Relaxed structures from a DFT study of an N dangling bond (backed by two Si) near the interface of Si3N4 on Si(001)

They can include metastable forms and reference structures, such as a clean host or a free molecule. Learned potentials proposed many of the starting structures, and made any amorphous part.

A reaction's end (H20N72Si163), relaxed in r2SCAN:
255
Lattice="11.5491 0 0 0 11.5491 0 0.5542 0.4135 28.1478" pbc="T T T"
N 6.864 3.53 0.028
Si 6.566 8.95 0.042
N 11.405 5.027 0.091
N 6.561 10.638 0.123
H 0.11 5.992 0.269
N 4.04 3.934 0.465
N 4.161 0.224 0.573
Si 9.717 0.458 0.798
Si 9.926 4.558 0.978
Si 9.721 8.468 0.971
Si 2.482 3.46 1.145
Si 5.643 3.798 1.214
Si 2.552 11.519 1.237
Si 2.816 7.725 1.325
Si 5.65 11.414 1.412
Si 5.212 7.833 1.543
Si 9.969 2.369 2.218
Si 2.126 5.664 2.343
Si 9.77 6.39 2.375
Si 5.886 5.808 2.507
Si 9.632 10.205 2.483
Si 5.994 1.917 2.577
Si 2.165 9.637 2.575
Si 2.268 1.805 2.705
Si 5.718 9.677 2.928
Si 8.037 2.162 3.725
Si 0.185 6.055 3.7
Si 0.201 2.147 3.789
Si 7.874 6.05 3.771
Si 0.1 9.883 3.767
Si 3.966 5.771 3.886
Si 7.825 9.848 3.953
Si 4.146 1.93 4.055
Si 3.841 9.734 4.219
Si 0.182 4.109 5.11
Si 7.928 4.079 5.117
Si 0.167 7.926 5.141
Si 0.164 0.223 5.194
Si 7.893 0.27 5.226
Si 7.852 7.886 5.241
Si 4.046 3.927 5.3
Si 3.949 7.7 5.317
Si 4.004 0.121 5.493
Si 9.827 4.059 6.517
Si 9.808 0.179 6.601
Si 2.062 4.031 6.562
Si 6.019 4.031 6.56
Si 2.02 7.846 6.612
Si 5.929 7.838 6.599
Si 9.809 7.859 6.553
Si 2.012 0.201 6.688
Si 6.011 0.185 6.684
Si 9.81 2.151 7.916
Si 9.811 5.949 7.937
Si 5.975 2.147 7.979
Si 2.037 2.153 7.985
Si 2.053 5.931 7.958
Si 5.965 5.931 7.958
Si 2.066 9.767 7.974
Si 5.97 9.755 7.974
Si 9.804 9.768 7.952
Si 7.907 2.15 9.316
Si 4.005 2.154 9.294
Si 11.685 2.151 9.348
Si 7.884 5.948 9.311
Si 11.711 5.932 9.336
Si 4.006 5.956 9.285
Si 7.882 9.738 9.339
Si 4.017 9.774 9.305
Si 11.715 9.745 9.351
Si 4.014 0.185 10.595
Si 7.888 0.183 10.602
Si 11.714 0.175 10.625
Si 3.996 4.07 10.68
Si 7.877 4.066 10.714
Si 11.714 4.061 10.741
Si 4.013 7.846 10.698
Si 7.869 7.818 10.739
Si 11.726 7.817 10.746
Si 5.947 0.222 11.921
Si 2.101 0.204 11.957
Si 5.911 4.084 12.042
Si 9.796 11.671 11.964
Si 2.109 4.079 12.097
Si 9.794 4.072 12.088
Si 2.118 7.83 12.122
Si 5.915 7.828 12.1
Si 9.795 7.782 12.104
Si 5.879 2.126 13.312
Si 9.805 2.059 13.262
Si 9.794 9.756 13.35
Si 2.073 9.855 13.331
Si 5.973 9.87 13.277
Si 2.144 2.102 13.352
Si 2.14 5.93 13.602
Si 5.878 5.912 13.559
Si 9.801 5.917 13.589
Si 7.854 2.022 14.524
Si 11.725 2.022 14.59
Si 4.045 10.024 14.575
Si 7.862 9.736 14.672
Si 11.704 9.774 14.711
Si 4.024 2.19 14.792
Si 7.81 5.847 14.916
Si 11.76 5.922 14.984
Si 4.025 5.924 15.119
Si 7.857 11.719 15.913
Si 4.117 8.222 15.976
Si 11.636 11.722 16.014
Si 4.014 0.281 16.133
Si 7.875 3.745 16.071
Si 11.72 3.789 16.094
Si 7.769 7.865 16.144
Si 11.834 7.973 16.243
Si 4.001 3.798 16.577
H 9.611 9.785 17.135
Si 9.683 0.676 17.284
Si 9.801 3.153 17.281
Si 9.737 8.296 17.309
Si 2.349 8.674 17.395
Si 6.045 11.708 17.381
Si 1.978 11.782 17.395
Si 5.908 8.533 17.464
Si 6.191 3.218 17.641
Si 1.806 3.303 17.732
N 6.087 10.137 18.173
N 2.084 10.238 18.254
N 6.327 1.555 18.448
N 1.605 1.634 18.478
N 2.771 7.432 18.55
N 5.658 7.384 18.744
H 6.392 6.685 18.822
N 9.815 3.999 18.87
N 6.664 4.339 18.943
N 1.346 4.522 18.941
H 11.586 7.179 18.907
H 6.815 10.098 18.898
H 4.062 11.593 19.272
N 4.029 5.1 19.434
Si 4.183 6.834 19.407
Si 9.918 11.151 19.405
H 3.923 0.746 19.471
Si 1.358 7.33 19.545
N 11.122 9.886 19.452
Si 9.815 8.709 19.616
Si 8.239 4.07 19.671
Si 11.34 4.247 19.758
Si 1.235 10.145 19.797
Si 0.771 1.361 20.053
N 8.737 10.072 20.121
N 10.657 0.867 20.232
Si 6.44 1.683 20.214
Si 5.383 4.301 20.183
Si 2.481 4.891 20.262
H 10.037 1.65 20.407
N 7.842 2.621 20.614
N 1.638 8.73 20.554
N 5.122 2.701 20.691
N 0.506 2.921 20.656
N 1.753 6.329 20.821
N 1.578 11.529 20.818
H 4.002 10.208 20.897
N 9.298 7.758 20.989
H 6.13 8.659 21.047
N 8.403 5.049 21.087
N 4.163 7.172 21.185
N 10.962 5.066 21.269
N 6.013 0.561 21.508
Si 2.585 7.721 21.534
H 6.532 5.787 21.606
Si 8.351 9.213 21.603
N 5.791 5.099 21.663
Si 9.606 6.149 21.684
N 6.625 9.213 21.744
N 3.103 4.37 21.809
N 3.997 10.39 21.901
Si 11.258 3.486 22.044
Si 8.311 3.589 21.995
Si 4.901 1.793 22.152
Si 4.296 5.702 22.211
Si 2.658 11.47 22.231
Si 5.711 10.572 22.296
N 3.184 1.572 22.353
N 9.794 2.776 22.383
H 11.602 8.767 22.492
Si 2.516 3.103 22.832
H 11.034 11.563 22.801
N 11.316 7.97 23.05
N 2.42 8.077 23.119
N 0.832 3.036 23.214
N 8.972 9.537 23.232
N 9.299 6.414 23.42
N 7.999 3.806 23.707
N 5.45 2.032 23.813
Si 9.826 8.082 23.832
N 2.104 10.838 23.809
N 10.899 11.52 23.811
N 8.231 0.942 23.857
Si 9.113 2.411 23.904
N 4.227 5.943 23.915
Si 1.112 7.428 23.936
N 6.062 10.821 24.005
N 1.365 5.785 24.088
H 4.445 7.921 24.242
Si 9.236 11.078 24.178
Si 2.678 9.247 24.319
Si 6.597 0.88 24.443
N 3.09 3.524 24.372
H 0.603 5.271 24.52
Si 8.398 5.323 24.479
Si 2.833 5.199 24.743
N 4.31 8.819 24.698
Si 11.993 2.741 24.838
Si 0.806 11.537 24.775
N 7.05 6.298 24.886
Si 5.502 5.637 25.019
N 10.286 2.507 25.072
Si 4.474 2.793 25.067
N 1.413 8.431 25.33
Si 5.566 9.767 25.289
N 1.301 1.484 25.533
N 10.105 8.394 25.556
N 5.246 4.135 25.791
N 11.953 4.083 25.899
N 8.817 10.835 25.855
N 9.12 4.881 26.012
N 11.894 10.712 26.148
N 6.584 1.008 26.188
Si 10.313 3.72 26.25
N 3.932 1.728 26.312
N 6.99 8.837 26.282
Si 11.671 9.034 26.265
Si 6.775 7.073 26.444
Si 8.827 9.223 26.355
N 2.82 5.334 26.484
N 4.757 10.577 26.523
N 5.199 6.516 26.57
Si 2.313 1.715 26.939
Si 5.044 0.632 27
H 4.045 10.037 26.995
Si 8.009 11.937 27.03
Si 4.447 5.059 27.07
Si 1.421 4.574 27.157
H 10.271 3.255 27.634
Si 8.589 5.081 27.68
N 7.797 6.581 27.69
Si 12.004 11.075 27.826
N 9.041 1.328 27.899
N 2.062 3.18 27.937
H 2.988 8.322 28.042
N 11.61 9.246 28.032
N 2.044 11.882 27.994
H 7.757 2.976 28.121
H 8.39 7.311 28.075
N 8.848 9 28.065

A reaction's end (H20N72Si163), relaxed in r2SCAN:
255
Lattice="11.5491 0 0 0 11.5491 0 0.5542 0.4135 28.1478" pbc="T T T"
N 6.868 3.523 0.032
N 11.415 5.016 0.094
Si 6.571 8.943 0.052
N 6.562 10.634 0.124
H 0.12 5.981 0.267
N 4.045 3.903 0.458
N 4.162 0.238 0.572
Si 9.719 0.452 0.802
Si 9.934 4.551 0.981
Si 9.728 8.464 0.974
Si 2.484 3.445 1.141
Si 5.645 3.788 1.216
Si 2.554 11.517 1.233
Si 2.818 7.721 1.323
Si 5.649 11.414 1.412
Si 5.214 7.83 1.549
Si 9.97 2.365 2.22
Si 2.132 5.658 2.339
Si 9.775 6.386 2.375
Si 5.885 5.803 2.507
Si 9.633 10.202 2.486
Si 5.997 1.912 2.582
Si 2.168 9.634 2.571
Si 2.266 1.799 2.706
Si 5.716 9.677 2.93
Si 8.039 2.161 3.728
Si 0.19 6.054 3.699
Si 0.201 2.146 3.791
Si 7.875 6.047 3.769
Si 0.103 9.884 3.766
Si 3.967 5.77 3.887
Si 7.825 9.848 3.953
Si 4.146 1.928 4.055
Si 3.84 9.734 4.22
Si 0.183 4.109 5.11
Si 7.929 4.079 5.117
Si 0.169 7.926 5.139
Si 0.165 0.222 5.196
Si 7.893 0.269 5.228
Si 7.851 7.885 5.239
Si 4.045 3.926 5.3
Si 3.949 7.7 5.317
Si 4.003 0.122 5.494
Si 9.827 4.062 6.516
Si 9.809 7.861 6.55
Si 9.809 0.181 6.602
Si 2.062 4.033 6.562
Si 6.018 4.033 6.56
Si 2.021 7.85 6.612
Si 5.929 7.84 6.598
Si 2.012 0.205 6.689
Si 6.011 0.188 6.685
Si 9.809 2.154 7.916
Si 9.811 5.953 7.935
Si 5.974 2.149 7.98
Si 2.036 2.156 7.985
Si 2.052 5.935 7.956
Si 5.964 5.934 7.957
Si 2.066 9.77 7.974
Si 5.97 9.758 7.973
Si 9.804 9.77 7.95
Si 4.004 2.16 9.295
Si 7.906 2.155 9.315
Si 11.684 2.157 9.348
Si 11.71 5.939 9.334
Si 4.005 5.962 9.284
Si 7.883 5.953 9.309
Si 7.882 9.743 9.338
Si 4.017 9.779 9.305
Si 11.715 9.751 9.35
Si 4.013 0.191 10.595
Si 7.888 0.188 10.601
Si 11.713 0.182 10.624
Si 3.993 4.077 10.679
Si 7.875 4.073 10.712
Si 11.713 4.069 10.739
Si 7.868 7.824 10.737
Si 11.726 7.824 10.742
Si 4.01 7.852 10.697
Si 5.946 0.23 11.921
Si 2.099 0.212 11.957
Si 5.909 4.094 12.04
Si 9.795 11.68 11.963
Si 2.106 4.089 12.097
Si 9.794 4.083 12.084
Si 2.115 7.84 12.121
Si 5.913 7.837 12.097
Si 9.795 7.792 12.1
Si 5.877 2.136 13.31
Si 9.805 2.072 13.257
Si 9.793 9.765 13.348
Si 2.067 9.864 13.331
Si 5.969 9.878 13.275
Si 2.14 2.111 13.352
Si 2.136 5.941 13.601
Si 5.876 5.923 13.557
Si 9.802 5.929 13.585
Si 7.854 2.042 14.517
Si 11.72 2.032 14.592
Si 4.04 10.033 14.573
Si 7.861 9.748 14.668
Si 11.699 9.782 14.715
Si 4.021 2.203 14.789
Si 7.812 5.869 14.908
Si 11.756 5.933 14.986
Si 4.021 5.943 15.115
Si 7.862 11.737 15.899
Si 4.108 8.238 15.981
Si 11.625 11.733 16.015
Si 4.001 0.292 16.127
Si 7.886 3.771 16.06
Si 11.72 3.799 16.097
Si 7.766 7.883 16.144
Si 11.828 7.981 16.249
Si 3.992 3.822 16.566
H 9.606 9.796 17.139
Si 9.673 0.682 17.293
Si 9.801 3.161 17.282
Si 9.731 8.307 17.317
Si 6.044 11.724 17.35
Si 2.339 8.685 17.402
Si 1.965 11.791 17.397
Si 5.905 8.556 17.461
Si 6.187 3.268 17.61
Si 1.803 3.309 17.739
N 6.102 10.165 18.159
N 2.065 10.248 18.25
N 6.318 1.593 18.407
N 1.601 1.643 18.482
N 2.763 7.447 18.558
N 5.653 7.408 18.741
H 6.402 6.729 18.843
N 9.816 4.011 18.872
N 6.668 4.345 18.949
N 1.347 4.532 18.947
H 11.584 7.175 18.916
H 6.846 10.123 18.868
H 3.939 0.729 19.343
H 3.947 11.532 19.325
N 4.03 5.117 19.428
Si 4.181 6.857 19.41
Si 9.904 11.153 19.421
N 11.11 9.895 19.461
Si 1.351 7.34 19.563
Si 9.81 8.715 19.627
Si 8.249 4.091 19.673
Si 11.345 4.254 19.763
Si 1.233 10.159 19.807
Si 0.768 1.359 20.066
Si 6.465 1.766 20.139
N 8.72 10.07 20.14
N 10.645 0.88 20.229
Si 5.377 4.327 20.182
Si 2.483 4.913 20.263
H 10.028 1.669 20.385
N 7.855 2.627 20.62
N 1.612 8.739 20.562
N 5.135 2.71 20.689
N 0.5 2.924 20.659
H 5.162 11.605 20.708
N 1.77 6.348 20.834
N 1.563 11.533 20.825
N 9.301 7.756 20.996
H 6.134 8.635 21.033
N 8.404 5.059 21.093
N 4.176 7.178 21.186
N 5.877 0.468 21.335
N 10.964 5.072 21.271
Si 2.613 7.773 21.532
H 6.523 5.801 21.612
Si 8.338 9.195 21.621
N 5.79 5.104 21.668
Si 9.615 6.156 21.692
N 3.107 4.37 21.801
N 6.615 9.138 21.781
Si 11.252 3.49 22.046
Si 8.31 3.607 22.006
N 3.981 10.376 21.995
Si 4.837 1.791 22.13
Si 4.29 5.712 22.212
Si 2.691 11.416 22.23
N 3.145 1.575 22.317
N 9.786 2.787 22.387
Si 5.585 10.382 22.399
H 11.607 8.747 22.485
Si 2.498 3.103 22.815
H 11.03 11.549 22.803
N 11.323 7.959 23.057
N 2.434 8.078 23.127
N 0.82 3.047 23.219
N 8.973 9.521 23.24
N 9.304 6.405 23.427
N 7.986 3.802 23.714
N 8.217 0.928 23.826
N 5.447 1.966 23.769
Si 9.836 8.073 23.84
N 2.066 10.839 23.823
N 10.879 11.527 23.812
Si 9.103 2.402 23.901
N 4.232 5.937 23.919
Si 1.129 7.428 23.941
N 6.116 10.76 24.037
N 1.375 5.781 24.091
Si 9.226 11.065 24.172
N 3.1 3.51 24.349
H 4.424 7.892 24.308
Si 2.689 9.269 24.308
Si 6.599 0.835 24.445
H 0.608 5.27 24.517
Si 8.401 5.319 24.486
Si 2.839 5.184 24.738
N 4.311 8.806 24.737
Si 11.98 2.735 24.838
Si 0.784 11.531 24.779
N 7.054 6.294 24.89
Si 4.476 2.764 25.037
Si 5.511 5.618 25.015
N 10.271 2.5 25.074
N 1.42 8.432 25.334
Si 5.579 9.737 25.329
N 1.286 1.48 25.535
N 10.107 8.386 25.564
N 5.257 4.103 25.766
N 11.946 4.076 25.9
N 8.806 10.828 25.851
N 9.119 4.877 26.017
N 6.585 1.005 26.183
N 11.87 10.711 26.156
N 3.929 1.712 26.292
Si 10.308 3.712 26.254
N 6.989 8.82 26.303
Si 11.678 9.028 26.268
Si 8.83 9.217 26.359
N 2.829 5.303 26.478
Si 6.778 7.054 26.455
N 4.769 10.57 26.547
N 5.208 6.479 26.575
Si 2.31 1.703 26.929
Si 5.045 0.631 27
H 4.024 10.05 26.992
Si 8.01 11.93 27.032
Si 4.456 5.019 27.06
Si 1.423 4.559 27.154
H 10.265 3.246 27.637
Si 8.594 5.074 27.689
N 7.802 6.573 27.702
Si 12.003 11.068 27.831
N 9.044 1.32 27.899
N 2.062 3.164 27.934
H 2.995 8.317 28.039
N 11.619 9.238 28.039
N 2.048 11.871 27.988
H 7.761 2.968 28.123
H 8.399 7.306 28.076
N 8.854 8.998 28.07

A reaction's end (H20N72Si163), relaxed in r2SCAN:
255
Lattice="11.5491 0 0 0 11.5491 0 0.5542 0.4135 28.1478" pbc="T T T"
N 6.861 3.531 0.029
Si 6.564 8.951 0.047
N 11.401 5.032 0.094
N 6.559 10.64 0.127
H 0.105 5.997 0.272
N 4.038 3.935 0.465
N 4.158 0.231 0.579
Si 9.715 0.458 0.804
Si 9.922 4.56 0.98
Si 9.719 8.468 0.974
Si 2.479 3.464 1.147
Si 5.641 3.799 1.214
Si 2.549 11.522 1.24
Si 2.816 7.725 1.326
Si 5.647 11.416 1.416
Si 5.211 7.834 1.546
Si 9.968 2.37 2.22
Si 2.125 5.665 2.343
Si 9.768 6.39 2.377
Si 5.885 5.808 2.508
Si 9.63 10.205 2.486
Si 5.994 1.919 2.578
Si 2.164 9.638 2.575
Si 2.267 1.808 2.706
Si 5.717 9.678 2.931
Si 8.037 2.163 3.726
Si 0.184 6.056 3.7
Si 0.201 2.148 3.79
Si 7.873 6.05 3.772
Si 0.1 9.883 3.767
Si 3.966 5.772 3.886
Si 7.825 9.847 3.955
Si 4.146 1.93 4.055
Si 3.84 9.734 4.219
Si 0.183 4.109 5.11
Si 7.929 4.079 5.117
Si 0.168 7.926 5.141
Si 0.166 0.223 5.194
Si 7.894 0.269 5.226
Si 7.853 7.885 5.243
Si 4.047 3.927 5.299
Si 3.95 7.699 5.317
Si 4.005 0.121 5.492
Si 9.829 4.059 6.516
Si 9.81 0.178 6.6
Si 2.064 4.03 6.561
Si 6.02 4.031 6.559
Si 2.023 7.846 6.611
Si 5.93 7.837 6.599
Si 9.81 7.858 6.553
Si 2.014 0.2 6.687
Si 6.012 0.184 6.684
Si 9.813 2.15 7.915
Si 9.815 5.947 7.936
Si 5.977 2.146 7.977
Si 2.041 2.151 7.982
Si 2.057 5.932 7.955
Si 5.968 5.931 7.957
Si 2.069 9.765 7.973
Si 5.972 9.754 7.973
Si 9.807 9.767 7.951
Si 7.909 2.148 9.312
Si 11.69 2.149 9.344
Si 4.008 2.152 9.292
Si 7.887 5.947 9.309
Si 11.717 5.931 9.333
Si 4.009 5.955 9.284
Si 7.885 9.737 9.338
Si 11.719 9.743 9.349
Si 4.02 9.772 9.305
Si 4.018 0.183 10.593
Si 7.892 0.182 10.598
Si 11.72 0.174 10.621
Si 4 4.068 10.677
Si 7.88 4.064 10.709
Si 11.726 4.059 10.735
Si 4.016 7.843 10.697
Si 7.873 7.816 10.736
Si 11.731 7.814 10.743
Si 5.952 0.22 11.919
Si 2.106 0.201 11.956
Si 5.914 4.08 12.04
Si 9.802 11.67 11.958
Si 2.118 4.075 12.098
Si 9.804 4.071 12.072
Si 2.122 7.827 12.12
Si 5.92 7.824 12.098
Si 9.8 7.779 12.101
Si 9.816 2.064 13.247
Si 5.884 2.122 13.311
Si 9.8 9.756 13.343
Si 2.077 9.852 13.328
Si 5.978 9.866 13.273
Si 2.154 2.096 13.355
Si 2.147 5.927 13.602
Si 5.882 5.907 13.556
Si 9.81 5.907 13.578
Si 7.868 2.028 14.507
Si 11.728 2.026 14.583
Si 4.05 10.017 14.57
Si 7.869 9.735 14.666
Si 11.707 9.777 14.707
Si 4.033 2.176 14.8
Si 7.822 5.826 14.901
Si 11.763 5.915 14.978
Si 4.032 5.925 15.119
Si 7.875 11.73 15.892
Si 4.128 8.225 15.979
Si 11.642 11.729 16.006
Si 4.025 0.26 16.142
Si 7.875 3.732 16.073
Si 11.722 3.786 16.096
Si 7.797 7.843 16.116
Si 11.832 7.968 16.231
Si 4.001 3.795 16.575
H 9.612 9.781 17.135
Si 9.69 0.673 17.285
Si 9.803 3.147 17.281
Si 9.743 8.293 17.309
Si 5.955 8.5 17.434
Si 2.336 8.664 17.381
Si 6.075 11.695 17.365
Si 1.98 11.781 17.393
Si 6.18 3.205 17.641
Si 1.812 3.301 17.733
N 6.236 10.11 18.103
N 2.043 10.233 18.233
N 6.301 1.535 18.453
N 1.623 1.631 18.481
N 2.759 7.414 18.533
H 6.362 6.605 18.743
N 5.669 7.35 18.714
H 7.002 10.078 18.79
N 9.811 3.99 18.871
N 6.658 4.327 18.94
N 1.343 4.519 18.941
H 11.581 7.181 18.909
N 4.025 5.097 19.433
Si 4.185 6.832 19.393
H 4.632 9.712 19.39
Si 9.919 11.148 19.412
Si 1.357 7.325 19.54
H 3.937 9.474 19.526
N 11.115 9.878 19.471
Si 9.807 8.704 19.621
Si 8.233 4.059 19.671
Si 11.337 4.242 19.758
Si 1.23 10.143 19.795
Si 0.786 1.359 20.054
N 8.728 10.07 20.121
N 10.669 0.862 20.233
Si 6.424 1.675 20.217
Si 5.376 4.295 20.184
Si 2.479 4.891 20.262
H 10.052 1.647 20.41
N 1.652 8.73 20.542
N 7.83 2.612 20.615
N 5.11 2.697 20.692
N 0.507 2.918 20.658
N 1.748 6.328 20.821
N 1.599 11.526 20.812
N 9.285 7.755 20.991
H 3.984 10.169 20.993
N 8.398 5.042 21.084
H 6.109 8.657 21.07
N 4.162 7.173 21.177
N 10.956 5.064 21.267
N 5.992 0.555 21.508
Si 2.582 7.717 21.533
H 6.529 5.785 21.596
Si 8.338 9.211 21.606
N 5.789 5.097 21.661
Si 9.597 6.145 21.683
N 3.1 4.375 21.811
N 6.613 9.217 21.757
Si 11.252 3.484 22.044
Si 8.303 3.583 21.994
N 3.99 10.405 21.983
Si 4.886 1.792 22.153
Si 4.296 5.704 22.209
Si 5.705 10.577 22.324
Si 2.65 11.481 22.256
N 3.17 1.582 22.364
N 9.788 2.772 22.381
H 11.594 8.779 22.5
Si 2.508 3.113 22.836
H 11.024 11.566 22.808
N 11.311 7.975 23.048
N 2.416 8.085 23.117
N 0.824 3.045 23.218
N 8.966 9.538 23.232
N 9.295 6.413 23.419
N 7.996 3.807 23.707
N 5.44 2.03 23.816
Si 9.821 8.083 23.831
N 2.082 10.848 23.824
N 10.885 11.525 23.817
N 8.223 0.947 23.861
Si 9.11 2.414 23.905
N 4.225 5.948 23.914
Si 1.108 7.437 23.936
N 6.072 10.824 24.026
N 1.362 5.793 24.089
H 4.439 7.931 24.25
Si 9.223 11.08 24.181
Si 2.673 9.258 24.318
N 3.082 3.532 24.376
Si 6.592 0.887 24.455
H 0.6 5.279 24.52
Si 8.394 5.325 24.479
Si 2.829 5.207 24.745
N 4.302 8.826 24.712
Si 11.988 2.75 24.841
Si 0.787 11.545 24.787
N 7.047 6.301 24.887
Si 5.499 5.641 25.019
N 10.282 2.515 25.073
Si 4.466 2.796 25.068
N 1.407 8.439 25.329
Si 5.562 9.77 25.302
N 1.29 1.49 25.541
N 10.099 8.396 25.556
N 5.241 4.138 25.79
N 11.949 4.091 25.902
N 8.807 10.837 25.858
N 9.115 4.886 26.013
N 6.581 1.02 26.198
N 11.878 10.717 26.158
N 3.925 1.733 26.316
Si 10.309 3.726 26.252
N 6.985 8.838 26.289
Si 11.665 9.037 26.267
Si 6.772 7.074 26.447
Si 8.822 9.225 26.357
N 2.816 5.34 26.487
N 4.755 10.584 26.534
N 5.196 6.518 26.571
Si 2.306 1.719 26.943
Si 5.04 0.641 27.006
H 4.038 10.047 27.003
Si 8.005 11.94 27.036
Si 4.444 5.062 27.071
Si 1.418 4.58 27.16
H 10.265 3.257 27.634
Si 8.585 5.083 27.682
N 7.793 6.583 27.693
Si 12 11.075 27.835
N 9.041 1.329 27.903
N 2.057 3.185 27.94
H 2.991 8.322 28.042
N 11.609 9.243 28.036
N 2.04 11.884 27.997
H 7.754 2.977 28.121
H 8.387 7.313 28.077
N 8.846 9.002 28.067
